Relaxed structures: P63/mcm Hf5Ge3(10-10) on P4/nmm SrTiN2(001)

2 cells of Hf5Ge3(10-10) on 6 of SrTiN2(001), with [0001] along [110]; the film is strained by +3.7% and −0.3% in the plane and −1.3% along its normal. The learned potential PET-MAD placed the film on the substrate, for up to three pairs of terminations. DFT then relaxed up to 6 Å on each side of the interface, with the rest of the substrate held and the rest of the film rigid, and the same atoms of each slab alone.

The interface (24 Ge, 40 Hf, 72 N, 36 Sr and 36 Ti atoms), relaxed in r2SCAN+rVV10:
208
Lattice="3.877 3.877 0 -11.6311 11.6311 0 0 0 48" pbc="T T F"
Sr 0.007 1.942 6.695
Sr -3.87 5.819 6.695
Sr 0.007 5.819 6.695
Sr -7.747 9.696 6.695
Sr -3.87 9.696 6.695
Sr -7.747 13.573 6.695
N -1.935 3.877 6.852
N 1.942 3.877 6.852
N -5.812 7.754 6.852
N -1.935 7.754 6.852
N -9.689 11.631 6.852
N -5.812 11.631 6.852
Ti -1.937 3.88 8.668
Ti 1.94 3.88 8.668
Ti -5.814 7.757 8.668
Ti -1.937 7.757 8.668
Ti -9.691 11.634 8.668
Ti -5.814 11.634 8.668
N -0.002 0.002 9.327
N 1.935 1.941 9.329
N -3.879 3.879 9.327
N -0.002 3.879 9.327
N -1.942 5.818 9.329
N 1.935 5.818 9.329
N -7.756 7.756 9.327
N -3.879 7.756 9.327
N -5.819 9.695 9.329
N -1.942 9.695 9.329
N -7.756 11.633 9.327
N -5.819 13.572 9.329
Ti 0 1.94 9.985
Ti -3.877 5.817 9.985
Ti 0 5.817 9.985
Ti -7.754 9.694 9.985
Ti -3.877 9.694 9.985
Ti -7.754 13.571 9.985
N 0 1.939 11.813
N -3.877 5.816 11.813
N 0 5.816 11.813
N -7.754 9.693 11.813
N -3.877 9.693 11.813
N -7.754 13.57 11.813
Sr -1.939 3.877 11.92
Sr 1.938 3.877 11.92
Sr -5.815 7.754 11.92
Sr -1.938 7.754 11.92
Sr -9.693 11.631 11.92
Sr -5.815 11.631 11.92
Sr 0 1.939 14.41
Sr -3.877 5.816 14.41
Sr 0 5.816 14.41
Sr -7.754 9.693 14.41
Sr -3.877 9.693 14.41
Sr -7.754 13.57 14.41
N -1.939 3.877 14.516
N 1.938 3.877 14.516
N -5.815 7.754 14.516
N -1.938 7.754 14.516
N -9.693 11.631 14.516
N -5.815 11.631 14.516
Ti -1.939 3.877 16.345
Ti 1.938 3.877 16.345
Ti -5.815 7.754 16.345
Ti -1.938 7.754 16.345
Ti -9.693 11.631 16.345
Ti -5.815 11.631 16.345
N 0 0 17.011
N -1.939 1.938 17.011
N 1.938 1.939 17.011
N -3.877 3.877 17.011
N 0 3.877 17.011
N -5.816 5.816 17.011
N -1.938 5.816 17.011
N -7.754 7.754 17.011
N -3.877 7.754 17.011
N -9.693 9.693 17.011
N -5.816 9.693 17.011
N -7.754 11.631 17.011
Ti 0 1.939 17.677
Ti -3.877 5.816 17.677
Ti 0 5.816 17.677
Ti -7.754 9.693 17.677
Ti -3.877 9.693 17.677
Ti -7.754 13.57 17.677
N 0 1.939 19.506
N -3.877 5.816 19.506
N 0 5.816 19.506
N -7.754 9.693 19.506
N -3.877 9.693 19.506
N -7.754 13.57 19.506
Sr -1.939 3.877 19.612
Sr 1.938 3.877 19.612
Sr -5.815 7.754 19.612
Sr -1.938 7.754 19.612
Sr -9.693 11.631 19.612
Sr -5.815 11.631 19.612
Sr 0 1.939 22.102
Sr -3.877 5.816 22.102
Sr 0 5.816 22.102
Sr -7.754 9.693 22.102
Sr -3.877 9.693 22.102
Sr -7.754 13.57 22.102
N -1.939 3.877 22.209
N 1.938 3.877 22.209
N -5.815 7.754 22.209
N -1.938 7.754 22.209
N -9.693 11.631 22.209
N -5.815 11.631 22.209
Ti -2.029 3.796 24.025
Ti 1.857 3.786 24.025
Ti -5.724 7.836 24.025
Ti -1.938 7.754 24.045
Ti -9.692 11.631 24.045
Ti -5.734 11.722 24.025
N -2.021 5.747 24.568
N -5.732 5.885 24.567
N -7.685 11.715 24.568
N -7.823 15.426 24.568
N -0.136 3.704 24.697
N 1.765 5.68 24.697
N -7.617 7.928 24.697
N -5.642 9.829 24.697
N 1.851 1.862 24.899
N -0.076 7.667 24.899
N -3.8 7.842 24.9
N -9.605 9.77 24.899
Ti -0.195 1.762 25.344
Ti -0.177 5.621 25.344
Ti -7.558 9.87 25.344
Ti -3.699 9.889 25.344
Ti -3.877 5.816 25.38
Ti -7.754 13.57 25.38
Sr 1.626 3.497 27.138
Sr -2.319 3.565 27.139
Sr -5.434 8.068 27.139
Sr -5.502 12.013 27.138
N -0.384 1.673 27.237
N -0.266 5.432 27.237
Sr -1.938 7.755 27.165
N -7.369 9.96 27.237
N -3.609 10.078 27.237
Sr -9.692 11.632 27.165
N -3.876 5.816 27.256
N -7.753 13.571 27.256
Hf -0.735 1.44 29.306
Hf -0.498 5.081 29.306
Hf -7.017 10.193 29.306
Hf -3.377 10.43 29.306
Hf -3.876 5.817 29.437
Hf -7.753 13.571 29.437
Ge 1.36 3.009 30.226
Ge -2.808 3.299 30.227
Ge -4.944 8.335 30.227
Ge -5.236 12.502 30.227
Hf -1.938 7.755 30.298
Hf -9.692 11.632 30.299
Ge 3.659 4.023 31.859
Ge -1.792 5.598 31.859
Ge -5.96 6.035 31.859
Ge -7.534 11.489 31.859
Hf -0.813 2.941 32.19
Hf 1.003 5.003 32.194
Hf -6.939 8.692 32.19
Hf -4.878 10.508 32.193
Hf -4.099 4.141 32.786
Hf -3.654 7.492 32.786
Hf -9.43 13.347 32.786
Hf -6.076 13.795 32.786
Ge -2.595 2.61 34.491
Ge 0.661 3.212 34.49
Hf 3.34 4.405 34.491
Hf -1.399 5.289 34.49
Ge -8.411 8.425 34.491
Ge -5.155 9.027 34.49
Hf -2.475 10.22 34.491
Hf -7.214 11.104 34.49
Hf -4.125 4.133 36.177
Hf -3.63 7.5 36.179
Hf -9.941 9.949 36.177
Hf -9.445 13.316 36.179
Hf -0.969 2.907 36.771
Hf 0.968 4.847 36.768
Hf -6.785 8.723 36.771
Hf -4.848 10.662 36.768
Ge 3.71 4.043 37.135
Ge -1.77 5.651 37.136
Ge -2.106 9.858 37.135
Ge -7.586 11.466 37.136
Ge 1.132 2.75 38.646
Ge -3.069 3.071 38.647
Ge -4.684 8.566 38.646
Ge -8.884 8.887 38.647
Hf -3.879 5.818 39.001
Hf -1.94 7.755 39.006
Hf -9.695 11.633 39.001
Hf -7.756 13.571 39.006
Hf -0.708 4.584 39.633
Hf 2.643 5.109 39.63
Hf -6.523 10.4 39.633
Hf -3.173 10.924 39.63
Hf 1.615 2.269 41.218
Hf -3.554 3.556 41.219
Hf -4.2 8.085 41.218
Hf -9.37 9.371 41.219
Ge -5.548 5.559 41.297
Ge -2.203 6.081 41.3
Ge -11.364 11.374 41.297
Ge -8.018 11.896 41.3

The strained slab of P63/mcm Hf5Ge3(10-10) alone (24 Ge and 40 Hf atoms), relaxed in r2SCAN+rVV10:
64
Lattice="3.877 3.877 0 -11.6311 11.6311 0 0 0 25.6" pbc="T T F"
Hf -1.125 1.129 6.996
Hf -0.806 4.689 6.996
Hf -6.941 6.944 6.996
Hf -6.622 10.504 6.996
Ge 1.141 2.74 7.18
Ge -3.073 3.078 7.184
Ge -4.674 8.555 7.179
Ge -8.888 8.893 7.185
Hf -3.873 5.816 7.366
Hf -1.935 7.755 7.365
Hf -9.689 11.632 7.366
Hf -7.75 13.57 7.365
Ge -0.121 0.124 9.284
Ge -1.811 5.693 9.284
Ge -5.936 5.94 9.284
Ge -7.626 11.509 9.284
Hf -0.965 2.909 9.495
Hf 0.973 4.848 9.498
Hf -6.781 8.724 9.495
Hf -4.843 10.663 9.498
Hf -4.062 4.068 10.064
Hf -3.685 7.565 10.064
Hf -9.878 9.883 10.064
Hf -9.501 13.381 10.064
Ge -2.593 2.609 11.854
Ge 0.663 3.211 11.853
Hf 3.343 4.404 11.854
Hf -1.396 5.288 11.853
Ge -8.408 8.425 11.854
Ge -5.152 9.027 11.853
Hf -2.473 10.22 11.854
Hf -7.212 11.104 11.853
Hf -4.123 4.133 13.54
Hf -3.627 7.5 13.542
Hf -9.938 9.949 13.54
Hf -9.443 13.316 13.542
Hf -0.967 2.907 14.134
Hf 0.971 4.846 14.131
Hf -6.782 8.722 14.134
Hf -4.845 10.662 14.131
Ge -0.165 0.165 14.498
Ge -1.768 5.65 14.499
Ge -5.981 5.981 14.498
Ge -7.583 11.466 14.499
Ge 1.134 2.75 16.009
Ge -3.066 3.071 16.01
Ge -4.681 8.565 16.009
Ge -8.882 8.887 16.01
Hf -3.877 5.817 16.363
Hf -1.938 7.755 16.369
Hf -9.693 11.633 16.363
Hf -7.753 13.57 16.369
Hf -1.232 1.231 16.993
Hf -0.705 4.584 16.995
Hf -7.048 7.047 16.993
Hf -6.521 10.399 16.995
Hf 1.618 2.269 18.581
Hf -3.552 3.555 18.582
Hf -4.198 8.084 18.581
Hf -9.367 9.371 18.582
Ge -5.546 5.558 18.66
Ge -2.2 6.08 18.663
Ge -11.361 11.373 18.66
Ge -8.016 11.896 18.663

The interface (24 Ge, 40 Hf, 72 N, 36 Sr and 36 Ti atoms), relaxed in r2SCAN+rVV10:
208
Lattice="3.877 3.877 0 -11.6311 11.6311 0 0 0 48" pbc="T T F"
Sr 0.007 1.942 6.614
Sr -3.87 5.819 6.614
Sr 0.007 5.819 6.614
Sr -7.747 9.696 6.614
Sr -3.87 9.696 6.614
Sr -7.747 13.573 6.614
N -1.935 3.877 6.771
N 1.942 3.877 6.771
N -5.812 7.754 6.771
N -1.935 7.754 6.771
N -9.689 11.631 6.771
N -5.812 11.631 6.771
Ti -1.937 3.88 8.586
Ti 1.94 3.88 8.586
Ti -5.814 7.757 8.586
Ti -1.937 7.757 8.586
Ti -9.691 11.634 8.586
Ti -5.814 11.634 8.586
N -0.002 0.002 9.246
N 1.935 1.941 9.248
N -3.879 3.879 9.246
N -0.002 3.879 9.246
N -1.942 5.818 9.248
N 1.935 5.818 9.248
N -7.756 7.756 9.246
N -3.879 7.756 9.246
N -5.819 9.695 9.248
N -1.942 9.695 9.248
N -7.756 11.633 9.246
N -5.819 13.572 9.248
Ti 0 1.94 9.904
Ti -3.877 5.817 9.904
Ti 0 5.817 9.904
Ti -7.754 9.694 9.904
Ti -3.877 9.694 9.904
Ti -7.754 13.571 9.904
N 0 1.939 11.732
N -3.877 5.816 11.732
N 0 5.816 11.732
N -7.754 9.693 11.732
N -3.877 9.693 11.732
N -7.754 13.57 11.732
Sr -1.939 3.877 11.839
Sr 1.938 3.877 11.839
Sr -5.815 7.754 11.839
Sr -1.938 7.754 11.839
Sr -9.693 11.631 11.839
Sr -5.815 11.631 11.839
Sr 0 1.939 14.329
Sr -3.877 5.816 14.329
Sr 0 5.816 14.329
Sr -7.754 9.693 14.329
Sr -3.877 9.693 14.329
Sr -7.754 13.57 14.329
N -1.939 3.877 14.435
N 1.938 3.877 14.435
N -5.815 7.754 14.435
N -1.938 7.754 14.435
N -9.693 11.631 14.435
N -5.815 11.631 14.435
Ti -1.939 3.877 16.263
Ti 1.938 3.877 16.263
Ti -5.815 7.754 16.263
Ti -1.938 7.754 16.263
Ti -9.693 11.631 16.263
Ti -5.815 11.631 16.263
N 0 0 16.93
N -1.939 1.938 16.93
N 1.938 1.939 16.93
N -3.877 3.877 16.93
N 0 3.877 16.93
N -5.816 5.816 16.93
N -1.938 5.816 16.93
N -7.754 7.754 16.93
N -3.877 7.754 16.93
N -9.693 9.693 16.93
N -5.816 9.693 16.93
N -7.754 11.631 16.93
Ti 0 1.939 17.596
Ti -3.877 5.816 17.596
Ti 0 5.816 17.596
Ti -7.754 9.693 17.596
Ti -3.877 9.693 17.596
Ti -7.754 13.57 17.596
N 0 1.939 19.424
N -3.877 5.816 19.424
N 0 5.816 19.424
N -7.754 9.693 19.424
N -3.877 9.693 19.424
N -7.754 13.57 19.424
Sr -1.939 3.877 19.531
Sr 1.938 3.877 19.531
Sr -5.815 7.754 19.531
Sr -1.938 7.754 19.531
Sr -9.693 11.631 19.531
Sr -5.815 11.631 19.531
Sr 0 1.939 22.021
Sr -3.877 5.816 22.021
Sr 0 5.816 22.021
Sr -7.754 9.693 22.021
Sr -3.877 9.693 22.021
Sr -7.754 13.57 22.021
N -1.939 3.877 22.127
N 1.938 3.877 22.127
N -5.815 7.754 22.127
N -1.938 7.754 22.127
N -9.693 11.631 22.127
N -5.815 11.631 22.127
Ti -2.013 3.814 23.95
Ti 1.94 3.877 23.953
Ti -2.001 7.678 23.95
Ti -5.815 7.754 23.953
Ti -9.616 11.694 23.95
Ti -5.752 11.706 23.95
N -0.067 3.845 24.462
N -1.97 9.624 24.463
N -5.782 9.76 24.461
N -11.562 11.664 24.462
N -2.075 5.695 24.735
N 1.844 5.768 24.708
N -0.119 7.616 24.733
N -3.924 7.657 24.708
N -7.705 7.849 24.708
N -9.554 9.812 24.734
N -7.633 11.768 24.735
N -9.595 13.617 24.708
Ti 0.002 1.939 25.202
Ti -3.877 9.692 25.202
Ti -0.134 5.632 25.315
Ti -4.059 5.679 25.315
Ti -7.569 9.828 25.315
Ti -7.616 13.753 25.315
N 0.002 1.939 26.955
Sr -2.132 3.57 26.989
Sr -2.246 7.559 26.991
N -3.876 9.692 26.955
Sr -5.508 11.827 26.99
Sr -9.495 11.94 26.991
N -0.209 5.432 27.243
N -4.258 5.601 27.244
N -7.368 9.903 27.243
N -7.538 13.952 27.244
Sr 1.944 3.879 27.37
Sr -5.817 7.748 27.37
Hf -0.484 5.194 29.36
Hf -4.49 5.323 29.361
Hf -7.129 10.178 29.36
Hf -7.26 14.186 29.362
Ge -2.753 3.414 29.839
Ge -2.391 6.93 29.84
Ge -8.865 12.086 29.839
Ge -5.351 12.448 29.839
Hf -1.653 1.664 31.433
Hf 1.667 2.204 31.434
Hf -4.141 8.028 31.434
Hf -3.599 11.349 31.433
Hf -2.796 5.002 32.033
Hf -0.802 6.885 32.034
Hf -8.822 10.497 32.033
Hf -6.938 12.491 32.034
Ge -0.136 4.108 32.187
Ge -5.573 5.668 32.187
Ge -6.045 9.832 32.187
Ge -7.604 15.268 32.187
Ge -2.673 2.768 33.849
Ge -3.039 7.006 33.85
Ge -4.701 12.371 33.849
Ge -8.945 12.73 33.85
Hf -3.87 9.688 34.149
Hf 0.007 1.934 34.152
Hf 1.946 3.873 34.15
Hf -5.809 7.75 34.153
Hf -1.212 5.097 34.774
Hf -0.713 8.463 34.773
Hf -7.027 10.912 34.774
Hf -6.529 14.279 34.773
Hf -2.362 2.376 36.462
Ge 0.319 3.573 36.463
Ge 3.575 4.175 36.462
Hf -3.439 7.307 36.463
Hf -8.177 8.191 36.462
Ge -5.497 9.389 36.463
Ge -2.241 9.991 36.462
Hf -9.254 13.123 36.463
Hf -1.185 5.062 38.195
Hf -0.745 8.494 38.191
Hf -7.001 10.878 38.195
Hf -6.561 14.309 38.191
Hf 0.004 1.934 38.808
Hf 1.943 3.872 38.809
Hf -5.812 7.75 38.808
Hf -3.873 9.687 38.809
Ge 1.108 6.645 39.035
Ge -3.038 6.911 39.038
Ge -4.707 12.461 39.035
Ge -8.854 12.726 39.038
Ge -0.14 4.023 40.898
Ge -5.659 5.66 40.89
Ge -5.955 9.839 40.898
Ge -11.474 11.476 40.89
Hf -2.901 4.837 40.967
Hf -0.965 6.779 40.964
Hf -8.717 10.653 40.967
Hf -6.781 12.594 40.964
Hf -1.796 1.804 41.377
Hf 1.807 2.068 41.382
Hf -7.611 7.619 41.377
Hf -4.008 7.883 41.382

The strained slab of P63/mcm Hf5Ge3(10-10) alone (24 Ge and 40 Hf atoms), relaxed in r2SCAN+rVV10:
64
Lattice="3.877 3.877 0 -11.6311 11.6311 0 0 0 25.6" pbc="T T F"
Ge -3.176 3.179 6.937
Ge -2.615 6.498 6.94
Ge -8.993 8.995 6.937
Ge -8.43 12.313 6.939
Hf -0.63 4.511 7.04
Hf -5.161 5.167 7.04
Hf -6.446 10.326 7.04
Hf -10.977 10.984 7.041
Hf -1.67 1.675 8.617
Hf 1.695 2.186 8.618
Hf -7.487 7.491 8.617
Hf -4.12 8.002 8.618
Hf -2.895 4.838 9.233
Hf -0.957 6.776 9.235
Hf -8.711 10.653 9.233
Hf -6.773 12.592 9.235
Ge -0.149 4.03 9.607
Ge -5.641 5.646 9.607
Ge -5.965 9.846 9.607
Ge -11.457 11.461 9.607
Ge -2.725 2.732 11.096
Ge -3.066 6.944 11.096
Ge -8.541 8.548 11.096
Ge -8.882 12.759 11.096
Hf 0.012 1.931 11.468
Hf 1.951 3.869 11.465
Hf -5.803 7.746 11.468
Hf -3.864 9.684 11.465
Hf -1.206 5.093 12.058
Hf -0.708 8.459 12.058
Hf -7.022 10.908 12.058
Hf -6.524 14.275 12.058
Hf -2.357 2.372 13.746
Ge 0.324 3.569 13.747
Ge 3.58 4.171 13.746
Hf -3.433 7.303 13.747
Hf -8.172 8.187 13.746
Ge -5.492 9.385 13.747
Ge -2.236 9.987 13.746
Hf -9.249 13.119 13.747
Hf -1.18 5.058 15.48
Hf -0.74 8.49 15.475
Hf -6.996 10.874 15.48
Hf -6.555 14.305 15.475
Hf 0.009 1.93 16.092
Hf 1.948 3.868 16.093
Hf -5.807 7.746 16.092
Hf -3.867 9.683 16.093
Ge -2.764 2.764 16.32
Ge -3.033 6.907 16.322
Ge -8.579 8.579 16.32
Ge -8.849 12.722 16.322
Ge -0.135 4.019 18.182
Ge -5.654 5.657 18.174
Hf -0.96 6.775 18.248
Ge -5.95 9.835 18.182
Ge -11.469 11.472 18.174
Hf -6.776 12.59 18.248
Hf -2.896 4.833 18.251
Hf -8.712 10.649 18.251
Hf -1.79 1.8 18.662
Hf 1.812 2.064 18.666
Hf -7.606 7.615 18.662
Hf -4.003 7.879 18.666

The interface (24 Ge, 40 Hf, 72 N, 36 Sr and 36 Ti atoms), relaxed in r2SCAN+rVV10:
208
Lattice="3.877 3.877 0 -11.6311 11.6311 0 0 0 50.4" pbc="T T F"
Sr 0.007 1.942 7.393
Sr -3.87 5.819 7.393
Sr 0.007 5.819 7.393
Sr -7.747 9.696 7.393
Sr -3.87 9.696 7.393
Sr -7.747 13.573 7.393
N -1.935 3.877 7.55
N 1.942 3.877 7.55
N -5.812 7.754 7.55
N -1.935 7.754 7.55
N -9.689 11.631 7.55
N -5.812 11.631 7.55
Ti -1.937 3.88 9.366
Ti 1.94 3.88 9.366
Ti -5.814 7.757 9.366
Ti -1.937 7.757 9.366
Ti -9.691 11.634 9.366
Ti -5.814 11.634 9.366
N -0.002 0.002 10.026
N 1.935 1.941 10.028
N -3.879 3.879 10.026
N -0.002 3.879 10.026
N -1.942 5.818 10.028
N 1.935 5.818 10.028
N -7.756 7.756 10.026
N -3.879 7.756 10.026
N -5.819 9.695 10.028
N -1.942 9.695 10.028
N -7.756 11.633 10.026
N -5.819 13.572 10.028
Ti 0 1.94 10.684
Ti -3.877 5.817 10.684
Ti 0 5.817 10.684
Ti -7.754 9.694 10.684
Ti -3.877 9.694 10.684
Ti -7.754 13.571 10.684
N 0 1.939 12.512
N -3.877 5.816 12.512
N 0 5.816 12.512
N -7.754 9.693 12.512
N -3.877 9.693 12.512
N -7.754 13.57 12.512
Sr -1.939 3.877 12.618
Sr 1.938 3.877 12.618
Sr -5.815 7.754 12.618
Sr -1.938 7.754 12.618
Sr -9.693 11.631 12.618
Sr -5.815 11.631 12.618
Sr 0 1.939 15.108
Sr -3.877 5.816 15.108
Sr 0 5.816 15.108
Sr -7.754 9.693 15.108
Sr -3.877 9.693 15.108
Sr -7.754 13.57 15.108
N -1.939 3.877 15.215
N 1.938 3.877 15.215
N -5.815 7.754 15.215
N -1.938 7.754 15.215
N -9.693 11.631 15.215
N -5.815 11.631 15.215
Ti -1.939 3.877 17.043
Ti 1.938 3.877 17.043
Ti -5.815 7.754 17.043
Ti -1.938 7.754 17.043
Ti -9.693 11.631 17.043
Ti -5.815 11.631 17.043
N 0 0 17.709
N -1.939 1.938 17.709
N 1.938 1.939 17.709
N -3.877 3.877 17.709
N 0 3.877 17.709
N -5.816 5.816 17.709
N -1.938 5.816 17.709
N -7.754 7.754 17.709
N -3.877 7.754 17.709
N -9.693 9.693 17.709
N -5.816 9.693 17.709
N -7.754 11.631 17.709
Ti 0 1.939 18.376
Ti -3.877 5.816 18.376
Ti 0 5.816 18.376
Ti -7.754 9.693 18.376
Ti -3.877 9.693 18.376
Ti -7.754 13.57 18.376
N 0 1.939 20.204
N -3.877 5.816 20.204
N 0 5.816 20.204
N -7.754 9.693 20.204
N -3.877 9.693 20.204
N -7.754 13.57 20.204
Sr -1.939 3.877 20.31
Sr 1.938 3.877 20.31
Sr -5.815 7.754 20.31
Sr -1.938 7.754 20.31
Sr -9.693 11.631 20.31
Sr -5.815 11.631 20.31
Sr 0 1.939 22.8
Sr -3.877 5.816 22.8
Sr 0 5.816 22.8
Sr -7.754 9.693 22.8
Sr -3.877 9.693 22.8
Sr -7.754 13.57 22.8
N -1.939 3.877 22.907
N 1.938 3.877 22.907
N -5.815 7.754 22.907
N -1.938 7.754 22.907
N -9.693 11.631 22.907
N -5.815 11.631 22.907
Ti -1.94 3.877 24.74
Ti 1.943 3.882 24.725
Ti -5.82 7.75 24.725
Ti -1.945 7.751 24.724
Ti -9.69 11.638 24.724
Ti -5.816 11.632 24.74
N 0.005 0.008 25.304
N 1.943 1.946 25.305
N -3.885 7.749 25.305
N -1.947 9.688 25.304
N -0.008 3.925 25.424
N -1.902 5.804 25.438
N 1.897 5.829 25.439
N 0.004 7.708 25.425
N -7.768 7.795 25.439
N -9.647 9.688 25.425
N -5.864 9.7 25.424
N -7.743 11.594 25.439
Ti 0.006 1.95 26.011
Ti -3.888 5.807 26.011
Ti -3.889 9.686 26.011
Ti -7.746 13.58 26.011
Ti -0.004 5.817 26.12
Ti -7.756 9.696 26.121
N 0.061 1.944 27.768
N -3.946 5.814 27.767
N -3.883 9.631 27.768
N -7.753 13.639 27.767
Sr -1.939 3.873 28.006
Sr -5.812 11.63 28.006
Sr 2.031 3.755 28.099
Sr -5.694 7.661 28.1
Sr -2.038 7.879 28.087
Sr -9.817 11.73 28.087
N -0.008 5.819 28.156
N -7.759 9.7 28.156
Hf -0.018 5.827 30.206
Hf -7.768 9.708 30.206
Ge 2.673 5.034 30.934
Ge -2.717 6.639 30.93
Ge -6.976 7.016 30.933
Ge -8.581 12.407 30.93
Hf -1.965 3.897 31.41
Hf -5.838 11.654 31.411
Hf 1.157 2.663 31.815
Hf -5.082 5.129 31.81
Hf -4.606 8.532 31.816
Hf -7.071 14.771 31.81
Ge -0.285 4.237 33.524
Ge 0.231 7.441 33.526
Ge -9.382 9.46 33.526
Ge -6.18 9.972 33.524
Hf -1.544 1.564 33.554
Hf -2.389 6.238 33.553
Hf -3.506 11.231 33.554
Hf -8.179 12.079 33.553
Hf 1.216 2.674 35.209
Hf -4.616 8.473 35.209
Hf -1.272 9.008 35.206
Hf -10.948 10.963 35.206
Hf -1.966 3.9 35.806
Hf -0.028 5.839 35.804
Hf -7.781 9.716 35.806
Hf -5.843 11.655 35.804
Ge 2.715 5.032 36.169
Ge -2.77 6.65 36.169
Ge -3.1 10.847 36.169
Ge -8.586 12.466 36.169
Ge 0.137 3.745 37.672
Ge -0.194 7.941 37.671
Ge -5.678 9.56 37.672
Ge -6.01 13.756 37.671
Hf 0.94 0.995 38.032
Hf 2.879 2.932 38.038
Hf -4.876 6.81 38.032
Hf -2.937 8.748 38.038
Hf -2.222 2.222 38.629
Hf -1.711 5.585 38.628
Hf -8.037 8.038 38.629
Hf -7.526 11.4 38.628
Ge -0.708 0.71 40.323
Hf 0.508 3.369 40.312
Ge -6.524 6.526 40.323
Ge -3.224 7.095 40.32
Hf -0.567 8.316 40.309
Hf -5.308 9.184 40.312
Ge -9.04 12.911 40.32
Hf -6.383 14.131 40.309
Hf -1.727 5.588 42.039
Hf 1.658 6.079 42.045
Hf -7.542 11.403 42.039
Hf -4.157 11.895 42.045
Hf 0.942 0.988 42.579
Hf 2.874 2.932 42.571
Hf -4.873 6.804 42.579
Hf -2.941 8.747 42.571
Ge 0.143 3.721 42.998
Ge -0.204 7.945 42.991
Ge -5.673 9.536 42.998
Ge -6.02 13.761 42.991

The strained slab of P63/mcm Hf5Ge3(10-10) alone (24 Ge and 40 Hf atoms), relaxed in r2SCAN+rVV10:
64
Lattice="3.877 3.877 0 -11.6311 11.6311 0 0 0 25.6" pbc="T T F"
Ge 2.692 5.05 6.747
Ge -2.768 6.633 6.745
Ge -3.124 10.865 6.747
Ge -8.583 12.449 6.745
Hf -1.976 3.903 7.164
Hf -0.038 5.841 7.166
Hf -7.792 9.718 7.164
Hf -5.853 11.657 7.166
Hf 1.202 2.664 7.684
Hf -4.614 8.479 7.684
Hf -1.278 9.02 7.683
Hf -7.093 14.835 7.683
Ge -0.317 4.18 9.404
Hf 2.295 5.446 9.419
Hf -2.371 6.237 9.418
Ge 0.241 7.503 9.404
Ge -6.132 9.996 9.404
Hf -3.521 11.262 9.419
Hf -8.187 12.053 9.418
Ge -5.575 13.319 9.404
Hf 1.196 2.668 11.102
Hf -4.619 8.484 11.102
Hf -1.273 9.017 11.101
Hf -7.088 14.833 11.101
Hf -1.976 3.902 11.686
Hf -0.038 5.841 11.684
Hf -7.791 9.718 11.686
Hf -5.854 11.657 11.684
Ge 2.705 5.034 12.049
Ge -2.781 6.652 12.049
Ge -3.11 10.849 12.049
Ge -8.596 12.468 12.049
Ge 0.127 3.747 13.551
Ge -0.204 7.943 13.551
Ge -5.688 9.562 13.551
Ge -6.02 13.758 13.551
Hf 0.93 0.997 13.912
Hf 2.868 2.934 13.917
Hf -4.886 6.812 13.912
Hf -2.947 8.75 13.917
Hf -1.721 5.587 14.508
Hf 1.645 6.101 14.509
Hf -7.537 11.402 14.508
Hf -4.17 11.917 14.509
Hf 0.498 3.371 16.192
Ge 3.159 4.589 16.203
Ge -3.234 7.097 16.2
Hf -0.578 8.318 16.188
Hf -5.318 9.186 16.192
Ge -2.657 10.405 16.203
Ge -9.05 12.913 16.2
Hf -6.393 14.133 16.188
Hf -1.737 5.59 17.918
Hf 1.648 6.081 17.925
Hf -7.552 11.405 17.918
Hf -4.168 11.897 17.925
Hf 0.932 0.99 18.458
Hf 2.864 2.934 18.451
Hf -4.883 6.806 18.458
Hf -2.951 8.749 18.451
Ge 0.133 3.723 18.878
Ge -0.214 7.947 18.871
Ge -5.683 9.538 18.878
Ge -6.03 13.763 18.871
